Relaxed structures from a DFT study of Hf on Ru's site at the antiphase boundary on (112) in RuAl (Pm-3m)

They can include metastable forms and reference structures, such as a clean host or a free molecule. Learned potentials proposed many of the starting structures, and made any amorphous part.

A guest at one site (Al80HfRu79), relaxed in r2SCAN:
160
Lattice="8.4377 0 0 0 10.334 0 0 -1.3438 24.4593" pbc="T T T"
Al 2.109 1.1 0.568
Al 6.328 1.1 0.568
Ru 2.109 3.682 0.573
Ru 6.329 3.682 0.573
Al 2.11 6.267 0.571
Al 6.327 6.267 0.571
Ru 2.111 8.85 0.573
Ru 6.327 8.85 0.573
Ru 0 1.955 1.786
Ru 4.219 1.956 1.786
Al 0 4.539 1.785
Al 4.219 4.541 1.78
Ru 0 7.123 1.786
Ru 4.219 7.124 1.787
Al 0 9.706 1.783
Al 4.219 9.707 1.781
Ru 2.111 0.227 2.998
Ru 6.327 0.227 2.998
Al 2.107 2.809 3.003
Al 6.33 2.809 3.003
Ru 2.11 5.393 3.001
Ru 6.328 5.393 3.001
Al 2.107 7.977 3.001
Al 6.331 7.977 3.001
Al 0 1.09 4.212
Al 4.219 1.088 4.215
Ru 0 3.669 4.218
Ru 4.219 3.669 4.206
Al 0 6.261 4.205
Al 4.219 6.254 4.212
Ru 0 8.841 4.213
Ru 4.219 8.837 4.209
Ru 2.106 1.943 5.433
Ru 6.332 1.943 5.433
Al 2.116 4.529 5.431
Al 6.322 4.529 5.431
Ru 2.111 7.116 5.429
Ru 6.327 7.116 5.429
Al 2.114 9.698 5.427
Al 6.324 9.698 5.427
Ru 0 0.223 6.637
Ru 4.219 0.226 6.636
Al 4.219 2.811 6.639
Ru 0 5.394 6.615
Ru 4.219 5.398 6.633
Al 0 7.972 6.646
Al 0 2.797 6.672
Al 4.219 7.971 6.651
Ru 2.108 8.831 7.849
Ru 6.329 8.831 7.849
Al 2.084 1.06 7.876
Al 6.353 1.06 7.876
Ru 2.105 3.654 7.853
Ru 6.332 3.654 7.853
Al 2.108 6.229 7.871
Al 6.33 6.229 7.871
Al 4.219 4.503 9.021
Al 0 4.565 8.981
Al 0 9.688 9.044
Al 4.219 9.654 9.039
Ru 4.219 1.876 9.051
Ru 0 7.111 9.081
Ru 4.219 7.086 9.095
Ru 0 1.961 9.243
Al 2.221 2.706 10.18
Al 6.216 2.706 10.18
Al 2.118 7.888 10.218
Al 6.32 7.888 10.218
Ru 2.126 0.122 10.424
Ru 6.312 0.122 10.424
Ru 2.113 5.299 10.417
Ru 6.325 5.299 10.417
Al 4.219 1.034 11.445
Al 0 6.254 11.395
Al 0 0.778 11.526
Ru 4.219 3.621 11.514
Al 4.219 6.197 11.463
Ru 0 8.71 11.551
Ru 4.219 8.788 11.55
Hf 0 3.512 11.67
Ru 2.109 9.29 12.846
Ru 6.329 9.29 12.846
Al 2.107 1.574 12.94
Al 6.331 1.574 12.94
Ru 2.157 4.177 12.874
Ru 6.28 4.177 12.874
Al 2.087 6.738 12.946
Al 6.351 6.738 12.946
Ru 0 2.404 14.036
Ru 4.219 2.451 13.952
Ru 0 7.636 13.997
Ru 4.219 7.612 13.958
Al 4.219 -0.14 14.149
Al 0 -0.165 14.198
Al 0 5.033 14.182
Al 4.219 5.036 14.193
Ru 2.118 0.657 15.278
Ru 6.32 0.657 15.278
Al 2.116 3.247 15.341
Al 6.322 3.247 15.341
Ru 2.103 5.845 15.297
Ru 6.335 5.845 15.297
Al 2.114 8.413 15.352
Al 6.324 8.413 15.352
Al 0 1.511 16.53
Al 4.219 1.523 16.508
Ru 0 4.091 16.538
Ru 4.219 4.095 16.538
Al 0 6.688 16.524
Al 4.219 6.691 16.517
Ru 4.219 9.259 16.534
Ru 0 9.255 16.554
Al 2.112 -0.21 17.733
Al 6.326 -0.21 17.733
Ru 2.111 2.364 17.743
Ru 6.327 2.364 17.743
Al 2.109 4.953 17.736
Al 6.329 4.953 17.736
Ru 2.109 7.533 17.756
Ru 6.328 7.533 17.756
Ru 0 0.639 18.963
Ru 4.219 0.638 18.957
Al 0 3.223 18.957
Al 4.219 3.22 18.956
Ru 0 5.81 18.962
Ru 4.219 5.807 18.96
Al 0 8.39 18.969
Al 4.219 8.39 18.958
Ru 2.112 -1.078 20.175
Ru 6.326 -1.078 20.175
Al 2.11 1.504 20.169
Al 6.327 1.504 20.169
Ru 2.11 4.087 20.175
Ru 6.328 4.087 20.175
Al 2.11 6.668 20.177
Al 6.327 6.668 20.177
Al 0 -0.225 21.389
Al 4.219 -0.221 21.388
Ru 0 2.36 21.386
Ru 4.219 2.362 21.387
Al 0 4.942 21.387
Al 4.219 4.946 21.388
Ru 0 7.526 21.391
Ru 4.219 7.529 21.387
Ru 2.11 0.633 22.598
Ru 6.328 0.633 22.598
Al 2.109 3.215 22.605
Al 6.329 3.215 22.605
Ru 2.108 5.798 22.602
Ru 6.329 5.798 22.602
Al 2.109 8.383 22.605
Al 6.329 8.383 22.605
Ru 0 -1.097 23.814
Ru 4.219 -1.096 23.814
Al 0 1.487 23.816
Al 4.219 1.487 23.816
Ru 0 4.072 23.816
Ru 4.219 4.071 23.814
Al 0 6.655 23.819
Al 4.219 6.654 23.816

A guest at one site (Al80HfRu79), relaxed in r2SCAN:
160
Lattice="8.4377 0 0 0 10.334 0 0 -1.3438 24.4593" pbc="T T T"
Al 2.109 1.097 0.572
Al 6.328 1.096 0.56
Ru 2.109 3.685 0.56
Ru 6.328 3.68 0.574
Al 2.109 6.265 0.569
Al 6.328 6.262 0.564
Ru 2.109 8.846 0.569
Ru 6.328 8.844 0.571
Ru 4.224 1.949 1.783
Ru 8.433 1.949 1.783
Al 0.004 4.533 1.781
Al 4.214 4.533 1.781
Ru 4.221 7.114 1.784
Ru 8.435 7.114 1.784
Al 0.003 9.698 1.784
Al 4.216 9.698 1.784
Ru 2.109 0.225 3.003
Ru 6.328 0.223 2.982
Al 2.109 2.82 2.963
Al 6.328 2.804 3.006
Ru 2.109 5.395 2.999
Ru 6.328 5.388 2.994
Al 2.109 7.976 2.997
Al 6.328 7.973 3.003
Al 4.234 1.075 4.215
Al 8.423 1.075 4.215
Ru 0.001 3.662 4.209
Ru 4.218 3.662 4.209
Al 4.224 6.245 4.219
Al 8.433 6.245 4.219
Ru 0.004 8.825 4.211
Ru 4.215 8.825 4.211
Ru 2.109 1.964 5.363
Ru 6.328 1.95 5.439
Al 2.109 4.533 5.435
Al 6.328 4.521 5.433
Ru 2.109 7.105 5.426
Ru 6.328 7.105 5.431
Al 2.109 9.692 5.446
Al 6.328 9.708 5.401
Ru 4.22 0.211 6.642
Ru 8.436 0.211 6.642
Ru 4.22 5.373 6.647
Ru 8.436 5.373 6.647
Al 0.035 7.946 6.644
Al 4.183 7.946 6.644
Al 0.006 2.785 6.663
Al 4.213 2.785 6.663
Al 2.109 1.154 7.688
Ru 6.328 8.751 7.775
Al 6.328 1.045 7.876
Ru 6.328 3.622 7.87
Ru 2.109 3.669 7.867
Al 2.109 6.226 7.87
Al 6.328 6.18 7.885
Ru 2.109 8.886 8.02
Al 4.399 9.599 8.964
Al 8.258 9.599 8.964
Al 4.229 4.488 9.054
Al 8.428 4.488 9.054
Ru 4.22 7.061 9.108
Ru 8.436 7.061 9.108
Ru 0.066 1.846 9.195
Ru 4.153 1.846 9.195
Al 6.328 2.705 10.242
Al 2.109 2.86 10.24
Al 6.328 7.861 10.21
Hf 2.109 0.051 10.267
Al 2.109 7.688 10.3
Ru 6.328 0.111 10.417
Ru 6.328 5.288 10.442
Ru 2.109 5.289 10.454
Al 4.223 6.21 11.469
Al 8.433 6.21 11.469
Ru 4.232 8.837 11.485
Ru 8.424 8.837 11.485
Al 4.335 1.078 11.589
Al 8.322 1.078 11.589
Ru 4.225 3.645 11.571
Ru 8.431 3.645 11.571
Ru 6.328 9.337 12.832
Ru 2.109 9.371 12.809
Ru 2.109 4.115 12.87
Ru 6.328 4.135 12.855
Al 6.328 6.738 12.943
Al 2.109 1.589 13.009
Al 2.109 6.723 12.956
Al 6.328 1.592 13.072
Ru 4.221 7.641 13.93
Ru 8.436 7.641 13.93
Ru 4.22 2.469 13.995
Ru 8.437 2.469 13.995
Al 4.224 -0.13 14.179
Al 8.433 -0.13 14.179
Al 0.001 5.052 14.157
Al 4.218 5.052 14.157
Ru 2.109 0.67 15.295
Ru 6.328 0.662 15.328
Ru 2.109 5.839 15.274
Ru 6.328 5.839 15.271
Al 2.109 8.42 15.317
Al 6.328 8.414 15.334
Al 2.109 3.252 15.372
Al 6.328 3.256 15.371
Al 0.003 1.53 16.528
Al 4.216 1.53 16.528
Ru 0 4.108 16.536
Ru 4.218 4.108 16.536
Al 0 6.701 16.496
Al 4.218 6.701 16.496
Ru 0.001 9.261 16.532
Ru 4.218 9.261 16.532
Al 2.109 -0.214 17.736
Al 6.328 -0.218 17.749
Al 2.109 4.96 17.731
Al 6.328 4.961 17.729
Ru 2.109 7.534 17.735
Ru 6.328 7.532 17.74
Ru 2.109 2.366 17.757
Ru 6.328 2.368 17.757
Ru 0.001 0.64 18.96
Ru 4.217 0.64 18.96
Al 0 3.226 18.957
Al 4.218 3.226 18.957
Ru -0.001 5.811 18.951
Ru 4.219 5.811 18.951
Al 0 8.39 18.954
Al 4.219 8.39 18.954
Ru 2.109 -1.082 20.172
Ru 6.328 -1.083 20.178
Al 2.109 1.502 20.176
Al 6.328 1.501 20.174
Ru 2.109 4.091 20.17
Ru 6.328 4.089 20.172
Al 2.109 6.672 20.165
Al 6.328 6.67 20.167
Al 0.001 -0.223 21.387
Al 4.218 -0.223 21.387
Ru -0.001 2.362 21.385
Ru 4.219 2.362 21.385
Al 0 4.945 21.382
Al 4.219 4.945 21.382
Ru 0 7.527 21.385
Ru 4.219 7.527 21.385
Ru 2.109 0.632 22.602
Ru 6.328 0.631 22.599
Al 2.109 3.217 22.595
Al 6.328 3.214 22.603
Ru 2.109 5.8 22.597
Ru 6.328 5.799 22.596
Al 2.109 8.382 22.601
Al 6.328 8.381 22.605
Ru 0.002 -1.1 23.814
Ru 4.217 -1.1 23.814
Al 4.222 1.484 23.814
Al 8.435 1.484 23.814
Ru 0.001 4.068 23.811
Ru 4.218 4.068 23.811
Al 0 6.65 23.814
Al 4.219 6.65 23.814

A guest at one site (Al80HfRu79), relaxed in r2SCAN:
160
Lattice="8.4377 0 0 0 10.334 0 0 -1.3438 24.4593" pbc="T T T"
Al 2.106 1.096 0.567
Al 6.331 1.096 0.567
Ru 2.114 3.681 0.565
Ru 6.324 3.681 0.565
Al 2.106 6.266 0.565
Al 6.331 6.266 0.565
Ru 2.112 8.847 0.57
Ru 6.326 8.847 0.57
Al 0 4.561 1.734
Ru 0 1.962 1.783
Ru 4.219 1.959 1.767
Al 4.219 4.542 1.786
Ru 0 7.134 1.785
Ru 4.219 7.126 1.783
Al 0 9.713 1.781
Al 4.219 9.71 1.785
Ru 2.106 0.23 2.997
Ru 6.332 0.23 2.997
Al 2.126 2.812 2.997
Al 6.312 2.812 2.997
Ru 2.107 5.402 2.995
Ru 6.33 5.402 2.995
Al 2.112 7.983 3.01
Al 6.326 7.983 3.01
Ru 0 3.714 4.126
Al 0 1.104 4.223
Al 4.219 1.107 4.191
Ru 4.219 3.688 4.218
Al 0 6.284 4.223
Al 4.219 6.26 4.225
Ru 4.219 8.846 4.216
Ru 0 8.85 4.212
Ru 2.117 1.955 5.426
Ru 6.321 1.955 5.426
Al 2.105 4.537 5.438
Al 6.333 4.537 5.438
Ru 2.113 7.117 5.44
Ru 6.324 7.117 5.44
Al 2.077 9.699 5.433
Al 6.36 9.699 5.433
Al 0 2.911 6.424
Ru 4.219 0.186 6.581
Al 4.219 2.803 6.659
Ru 0 5.421 6.652
Ru 4.219 5.375 6.664
Al 4.219 7.949 6.666
Al 0 8 6.653
Ru 0 0.337 6.77
Al 2.271 0.999 7.808
Al 6.166 0.999 7.808
Ru 2.011 3.587 7.937
Ru 6.427 3.587 7.937
Al 2.116 6.23 7.894
Al 6.322 6.23 7.894
Ru 2.109 8.821 7.867
Ru 6.328 8.821 7.867
Hf 0 1.989 9.028
Al 4.219 9.684 9.042
Ru 4.219 1.943 9.114
Al 4.219 4.528 9.06
Al 0 4.719 9.072
Ru 0 7.126 9.132
Ru 4.219 7.101 9.123
Al 0 9.562 9.066
Al 2.123 7.911 10.253
Al 6.315 7.911 10.253
Ru 2.07 0.195 10.425
Ru 6.367 0.195 10.425
Al 2.242 2.771 10.379
Al 6.195 2.771 10.379
Ru 2.108 5.333 10.468
Ru 6.33 5.333 10.468
Al 4.219 1.071 11.459
Ru 0 3.61 11.487
Al 0 6.223 11.476
Al 4.219 6.275 11.458
Ru 4.219 8.859 11.545
Al 0 0.989 11.638
Ru 4.219 3.712 11.595
Ru 0 8.807 11.551
Ru 2.107 9.273 12.836
Ru 6.331 9.273 12.836
Ru 2.083 4.091 12.872
Ru 6.355 4.091 12.872
Al 2.11 6.684 12.944
Al 6.327 6.684 12.944
Al 2.136 1.522 12.981
Al 6.302 1.522 12.981
Ru 0 2.42 13.937
Ru 0 7.595 13.947
Ru 4.219 7.611 13.937
Ru 4.219 2.442 13.973
Al 0 -0.17 14.185
Al 4.219 -0.146 14.152
Al 0 5.011 14.163
Al 4.219 5.028 14.15
Ru 2.112 0.634 15.289
Ru 6.325 0.634 15.289
Ru 2.11 5.807 15.275
Ru 6.328 5.807 15.275
Al 2.109 8.383 15.337
Al 6.329 8.383 15.337
Al 2.104 3.215 15.353
Al 6.334 3.215 15.353
Al 0 1.506 16.505
Al 4.219 1.504 16.514
Ru 0 4.078 16.531
Ru 4.219 4.078 16.525
Al 0 6.671 16.502
Al 4.219 6.672 16.499
Ru 0 9.239 16.535
Ru 4.219 9.24 16.525
Al 2.112 -0.234 17.732
Al 6.326 -0.234 17.732
Ru 2.108 2.343 17.744
Ru 6.33 2.343 17.744
Al 2.111 4.934 17.726
Al 6.326 4.934 17.726
Ru 2.11 7.511 17.739
Ru 6.327 7.511 17.739
Ru 0 0.622 18.95
Al 4.219 3.207 18.948
Ru 0 5.792 18.947
Ru 4.219 5.792 18.949
Al 4.219 8.374 18.949
Ru 4.219 0.623 18.955
Al 0 3.206 18.951
Al 0 8.372 18.955
Ru 2.11 -1.094 20.169
Ru 6.328 -1.094 20.169
Al 2.108 1.488 20.168
Al 6.33 1.488 20.168
Ru 2.11 4.075 20.166
Ru 6.328 4.075 20.166
Al 2.109 6.656 20.166
Al 6.329 6.656 20.166
Al 0 -0.232 21.38
Al 4.219 -0.233 21.383
Ru 0 2.353 21.381
Ru 4.219 2.351 21.378
Al 0 4.938 21.372
Al 4.219 4.935 21.381
Ru 0 7.519 21.383
Ru 4.219 7.518 21.38
Ru 2.108 0.624 22.596
Ru 6.33 0.624 22.596
Al 2.112 3.208 22.595
Al 6.325 3.208 22.595
Ru 2.109 5.792 22.595
Ru 6.329 5.792 22.595
Al 2.11 8.374 22.6
Al 6.328 8.374 22.6
Ru 0 -1.1 23.809
Ru 4.219 -1.102 23.811
Al 0 1.485 23.812
Al 4.219 1.483 23.803
Ru 0 4.073 23.796
Ru 4.219 4.067 23.812
Al 4.219 6.649 23.81
Al 0 6.653 23.813

A guest at one site (Al80HfRu79), relaxed in r2SCAN:
160
Lattice="8.4377 0 0 0 10.334 0 0 -1.3438 24.4593" pbc="T T T"
Al 2.265 1.028 0.474
Al 6.173 1.028 0.474
Ru 2.02 3.607 0.622
Ru 6.418 3.607 0.622
Al 2.118 6.247 0.569
Al 6.319 6.247 0.569
Ru 2.117 8.831 0.564
Ru 6.321 8.831 0.564
Hf 0 1.967 1.793
Ru 4.219 1.963 1.793
Al 4.219 4.542 1.79
Al 0 4.719 1.79
Ru 0 7.132 1.793
Ru 4.219 7.13 1.791
Al 0 9.546 1.79
Al 4.219 9.718 1.79
Ru 2.02 0.317 2.964
Ru 6.417 0.317 2.964
Ru 2.117 5.428 3.021
Ru 6.32 5.428 3.021
Al 2.119 8.012 3.016
Al 6.319 8.012 3.016
Al 2.267 2.896 3.112
Al 6.171 2.896 3.112
Ru 0 3.61 4.13
Al 4.219 1.116 4.229
Al 0 6.258 4.241
Al 4.219 6.312 4.229
Ru 0 8.837 4.245
Ru 4.219 8.876 4.231
Ru 4.219 3.745 4.31
Al 0 1.036 4.429
Al 2.106 9.733 5.446
Al 6.332 9.733 5.446
Ru 2.118 1.977 5.476
Ru 6.32 1.977 5.476
Al 2.073 4.567 5.46
Al 6.364 4.567 5.46
Ru 2.113 7.147 5.459
Ru 6.325 7.147 5.459
Ru 0 0.234 6.741
Ru 4.219 0.249 6.664
Al 0 2.833 6.673
Al 4.219 2.823 6.709
Ru 0 5.428 6.68
Ru 4.219 5.423 6.664
Al 0 7.99 6.68
Al 4.219 8.005 6.676
Al 2.122 1.103 7.915
Al 6.316 1.103 7.915
Ru 2.107 3.701 7.889
Ru 6.331 3.701 7.889
Al 2.115 6.27 7.905
Al 6.323 6.27 7.905
Ru 2.108 8.863 7.886
Ru 6.33 8.863 7.886
Ru 0 1.97 9.135
Ru 4.219 1.974 9.149
Al 0 4.557 9.072
Al 4.219 4.564 9.066
Ru 0 7.133 9.132
Ru 4.219 7.14 9.136
Al 0 9.713 9.103
Al 4.219 9.729 9.064
Al 2.106 2.755 10.262
Al 6.332 2.755 10.262
Al 2.108 7.92 10.259
Al 6.33 7.92 10.259
Ru 2.112 0.173 10.468
Ru 6.326 0.173 10.468
Ru 2.11 5.341 10.466
Ru 6.328 5.341 10.466
Al 0 1.103 11.457
Al 4.219 1.103 11.469
Al 0 6.268 11.456
Al 4.219 6.271 11.459
Ru 0 3.692 11.562
Ru 4.219 3.694 11.557
Ru 0 8.853 11.564
Ru 4.219 8.859 11.557
Ru 2.11 4.061 12.841
Ru 6.327 4.061 12.841
Ru 2.11 9.228 12.843
Ru 6.327 9.228 12.843
Al 2.107 1.484 12.942
Al 6.33 1.484 12.942
Al 2.109 6.651 12.939
Al 6.329 6.651 12.939
Ru 0 2.413 13.937
Ru 4.219 2.413 13.933
Ru 0 7.581 13.937
Ru 4.219 7.581 13.933
Al 0 -0.166 14.138
Al 4.219 -0.167 14.139
Al 0 5.003 14.13
Al 4.219 5.001 14.137
Ru 2.109 0.612 15.264
Ru 6.328 0.612 15.264
Al 2.112 3.19 15.329
Al 6.326 3.19 15.329
Ru 2.109 5.779 15.262
Ru 6.329 5.779 15.262
Al 2.111 8.356 15.332
Al 6.327 8.356 15.332
Al 0 1.483 16.489
Al 4.219 1.487 16.48
Ru 0 4.058 16.502
Ru 4.219 4.057 16.513
Al 0 6.652 16.487
Al 4.219 6.651 16.485
Ru 0 9.221 16.509
Ru 4.219 9.223 16.513
Al 2.105 -0.256 17.712
Al 6.332 -0.256 17.712
Ru 2.112 2.324 17.723
Ru 6.325 2.324 17.723
Al 2.107 4.914 17.711
Al 6.33 4.914 17.711
Ru 2.111 7.489 17.727
Ru 6.327 7.489 17.727
Ru 0 0.611 18.937
Ru 4.219 0.609 18.919
Al 0 3.205 18.899
Al 4.219 3.19 18.938
Ru 0 5.781 18.934
Ru 4.219 5.775 18.933
Al 0 8.362 18.93
Al 4.219 8.358 18.937
Al 2.124 1.471 20.147
Al 6.314 1.471 20.147
Ru 2.109 4.06 20.151
Ru 6.329 4.06 20.151
Al 2.114 6.64 20.158
Al 6.324 6.64 20.158
Ru 2.105 9.223 20.15
Ru 6.332 9.223 20.15
Al 4.219 -0.231 21.34
Ru 0 2.366 21.297
Al 0 -0.24 21.379
Ru 4.219 2.353 21.375
Al 0 4.938 21.371
Al 4.219 4.925 21.374
Ru 0 7.505 21.357
Ru 4.219 7.511 21.37
Ru 2.119 0.617 22.569
Ru 6.319 0.617 22.569
Al 2.103 3.196 22.601
Al 6.335 3.196 22.601
Ru 2.112 5.779 22.585
Ru 6.325 5.779 22.585
Al 2.075 8.359 22.586
Al 6.363 8.359 22.586
Al 0 1.554 23.615
Ru 4.219 -1.158 23.732
Al 4.219 1.47 23.818
Ru 4.219 4.043 23.808
Ru 0 4.084 23.798
Al 4.219 6.611 23.812
Al 0 6.664 23.801
Ru 0 -1.024 23.908

A guest at one site (Al80HfRu79), relaxed in r2SCAN:
160
Lattice="8.4377 0 0 0 10.334 0 0 -1.3438 24.4593" pbc="T T T"
Al 2.109 0.932 0.574
Al 6.328 1.105 0.573
Hf 2.109 3.686 0.577
Ru 6.328 3.684 0.576
Al 6.328 6.264 0.574
Al 2.109 6.438 0.574
Ru 2.109 8.852 0.576
Ru 6.328 8.851 0.576
Ru 0.09 2.04 1.748
Ru 4.129 2.04 1.748
Ru 4.226 7.151 1.804
Ru 8.43 7.151 1.804
Al 4.227 9.734 1.794
Al 8.43 9.734 1.794
Al 4.376 4.621 1.891
Al 8.28 4.621 1.891
Ru 2.109 5.328 2.914
Ru 2.109 0.223 3.029
Ru 6.328 0.262 3.014
Al 6.328 2.835 3.013
Al 2.109 7.975 3.027
Al 6.328 8.028 3.015
Ru 6.328 5.464 3.094
Al 2.109 2.752 3.217
Al 0.004 1.115 4.226
Al 4.215 1.115 4.226
Al 0.036 6.284 4.24
Al 4.182 6.284 4.24
Ru 4.222 8.863 4.238
Ru 8.434 8.863 4.238
Ru 4.228 3.692 4.256
Ru 8.429 3.692 4.256
Al 2.109 4.556 5.447
Ru 2.109 1.948 5.536
Ru 6.328 1.964 5.454
Al 6.328 4.547 5.487
Ru 2.109 7.145 5.472
Ru 6.328 7.14 5.457
Al 2.109 9.711 5.455
Al 6.328 9.729 5.45
Ru 0.001 0.263 6.669
Ru 4.218 0.263 6.669
Al 4.235 2.844 6.689
Al 8.422 2.844 6.689
Ru 0.004 5.435 6.671
Ru 4.215 5.435 6.671
Al 4.223 8.01 6.678
Al 8.433 8.01 6.678
Al 2.109 1.084 7.948
Al 6.328 1.104 7.904
Ru 2.109 3.696 7.882
Ru 6.328 3.699 7.901
Al 2.109 6.265 7.914
Al 6.328 6.269 7.908
Ru 2.109 8.858 7.883
Ru 6.328 8.865 7.884
Ru 4.222 1.977 9.136
Ru 8.435 1.977 9.136
Al 0.004 4.568 9.066
Al 4.215 4.568 9.066
Ru 4.22 7.146 9.133
Ru 8.437 7.146 9.133
Al 0.001 9.732 9.064
Al 4.218 9.732 9.064
Al 2.109 2.756 10.259
Al 6.328 2.752 10.27
Al 2.109 7.923 10.259
Al 6.328 7.921 10.261
Ru 2.109 0.172 10.466
Ru 6.328 0.173 10.46
Ru 2.109 5.343 10.465
Ru 6.328 5.341 10.462
Al -0.001 1.104 11.457
Al 4.22 1.104 11.457
Al 4.221 6.273 11.455
Al 8.435 6.273 11.455
Ru 0.002 3.695 11.556
Ru 4.217 3.695 11.556
Ru 0 8.861 11.556
Ru 4.219 8.861 11.556
Ru 2.109 4.057 12.839
Ru 6.328 4.057 12.837
Ru 2.109 9.225 12.841
Ru 6.328 9.225 12.837
Al 2.109 1.479 12.937
Al 6.328 1.478 12.94
Al 2.109 6.649 12.931
Al 6.328 6.646 12.94
Ru 0 2.41 13.931
Ru 4.219 2.41 13.931
Ru 0.001 7.578 13.93
Ru 4.218 7.578 13.93
Al -0.001 -0.171 14.134
Al 4.22 -0.171 14.134
Al 4.221 4.998 14.132
Al 8.435 4.998 14.132
Ru 2.109 0.609 15.259
Ru 6.328 0.608 15.262
Al 2.109 3.187 15.328
Al 6.328 3.188 15.32
Ru 2.109 5.779 15.253
Ru 6.328 5.778 15.263
Al 2.109 8.354 15.328
Al 6.328 8.353 15.325
Al 0.003 1.48 16.485
Al 4.216 1.48 16.485
Ru 4.222 4.053 16.505
Ru 8.435 4.053 16.505
Al 0.002 6.649 16.484
Al 4.217 6.649 16.484
Ru 4.221 9.217 16.508
Ru 8.436 9.217 16.508
Al 2.109 -0.253 17.705
Al 6.328 -0.254 17.712
Ru 2.109 2.322 17.726
Ru 6.328 2.324 17.709
Al 2.109 4.925 17.674
Al 6.328 4.912 17.713
Ru 2.109 7.494 17.724
Ru 6.328 7.489 17.724
Ru 0.005 0.601 18.93
Ru 4.214 0.601 18.93
Al 4.233 3.185 18.926
Al 8.424 3.185 18.926
Ru 0 5.773 18.931
Ru 4.218 5.773 18.931
Al 4.222 8.354 18.938
Al 8.434 8.354 18.938
Al 6.328 1.486 20.124
Ru 2.109 4.086 20.08
Ru 2.109 9.224 20.142
Ru 6.328 -1.104 20.154
Al 2.109 1.477 20.164
Ru 6.328 4.072 20.158
Al 6.328 6.642 20.159
Al 2.109 6.655 20.156
Al 0.035 -0.251 21.366
Al 4.184 -0.251 21.366
Ru 4.228 2.339 21.351
Ru 8.428 2.339 21.351
Al 0.006 4.918 21.38
Al 4.213 4.918 21.38
Ru 4.222 7.502 21.368
Ru 8.434 7.502 21.368
Al 2.109 3.275 22.398
Ru 6.328 0.565 22.515
Al 6.328 3.192 22.601
Ru 2.109 5.804 22.581
Ru 6.328 5.765 22.592
Al 6.328 8.333 22.597
Al 2.109 8.385 22.585
Ru 2.109 0.698 22.692
Al 4.375 1.408 23.716
Al 8.282 1.408 23.716
Ru 4.226 -1.122 23.803
Ru 8.43 -1.122 23.803
Al 4.227 6.628 23.812
Al 8.429 6.628 23.812
Ru 0.089 3.988 23.861
Ru 4.13 3.988 23.861
